Relaxed structures from a DFT study of Cl2 adsorbed on TiN(111), with a full layer of O in the places of the next N

They can include metastable forms and reference structures, such as a clean host or a free molecule. Learned potentials proposed many of the starting structures, and made any amorphous part.

A slab (Cl2N36O24Ti48), relaxed in vdW-DF2 with the first 48 atoms held:
110
Lattice="10.6041 0 0 -5.3021 9.1834 0 0 0 26.6448" pbc="T T F"
O 1.768 0 5.124
O 7.069 0 5.124
O -0.883 1.531 5.124
O 4.418 1.531 5.124
O 1.768 3.061 5.124
O 7.069 3.061 5.124
O -0.883 4.592 5.124
O 4.418 4.592 5.124
O -3.535 6.122 5.124
O 1.768 6.122 5.124
O -0.883 7.653 5.124
O 4.418 7.653 5.124
Ti 3.534 0 6.098
Ti 8.837 0 6.098
Ti 0.883 1.531 6.098
Ti 6.186 1.531 6.098
Ti -1.768 3.061 6.098
Ti 3.534 3.061 6.098
Ti 0.883 4.592 6.098
Ti 6.186 4.592 6.098
Ti -1.768 6.122 6.098
Ti 3.534 6.122 6.098
Ti -4.418 7.653 6.098
Ti 0.883 7.653 6.098
N 0 0 7.348
N 5.302 0 7.348
N 2.651 1.531 7.348
N 7.953 1.531 7.348
N 0 3.061 7.348
N 5.302 3.061 7.348
N -2.651 4.592 7.348
N 2.651 4.592 7.348
N 0 6.122 7.348
N 5.302 6.122 7.348
N -2.651 7.653 7.348
N 2.651 7.653 7.348
Ti 1.768 0 8.597
Ti 7.069 0 8.597
Ti -0.883 1.531 8.597
Ti 4.418 1.531 8.597
Ti 1.768 3.061 8.597
Ti 7.069 3.061 8.597
Ti -0.883 4.592 8.597
Ti 4.418 4.592 8.597
Ti -3.535 6.122 8.597
Ti 1.768 6.122 8.597
Ti -0.883 7.653 8.597
Ti 4.418 7.653 8.597
N 8.812 0.004 9.835
N 0.878 1.533 9.837
N -1.766 3.064 9.849
N 3.535 3.061 9.844
N 0.898 4.579 9.843
N 6.19 4.598 9.837
N -1.755 6.147 9.838
N 3.543 6.106 9.843
N 6.182 7.655 9.848
N 3.547 0.001 9.853
N 6.181 1.521 9.853
N 0.888 7.65 9.851
Ti 10.539 0.023 11.048
Ti -2.636 4.666 11.046
Ti 0.023 6.096 11.04
Ti 2.666 7.622 11.042
Ti 2.616 1.462 11.096
Ti 0.01 3.049 11.11
Ti 5.386 3.061 11.097
Ti 2.675 4.558 11.113
Ti 5.313 6.106 11.108
Ti 5.259 0.085 11.221
Ti 7.891 1.508 11.159
Ti -2.595 7.701 11.162
N 4.374 1.609 12.214
N 9.715 1.518 12.341
N 7.125 3.136 12.288
N -0.857 4.599 12.344
N -3.517 6.125 12.339
N -0.839 7.617 12.319
N 4.401 7.633 12.349
N 1.781 9.13 12.32
N -3.623 9.175 12.288
N 1.787 3.045 12.359
N 4.428 4.567 12.357
N 1.764 6.129 12.356
Ti 3.622 2.923 13.477
Ti 8.803 3.059 13.533
Ti -4.39 7.69 13.533
Ti 0.873 7.682 13.487
Ti 0.906 1.477 13.571
Ti 6.233 4.549 13.574
Ti -1.752 6.12 13.576
Ti 3.538 9.177 13.579
Ti 0.887 4.581 13.811
Ti 3.561 6.132 13.801
O 0.026 3.066 14.541
O -2.643 4.586 14.544
O 5.293 6.101 14.543
O -5.296 9.176 14.545
O 2.651 4.599 14.564
O 0.014 6.109 14.562
O 2.655 7.635 14.564
O 2.674 1.456 14.68
O 7.98 1.538 14.692
O 5.361 3.007 14.681
O -2.664 7.637 14.691
O 0.008 9.179 14.998
Ti 6.295 1.591 15.425
Ti -1.867 9.124 15.424
Cl 6.436 1.865 17.63
Cl -2.171 9.139 17.629
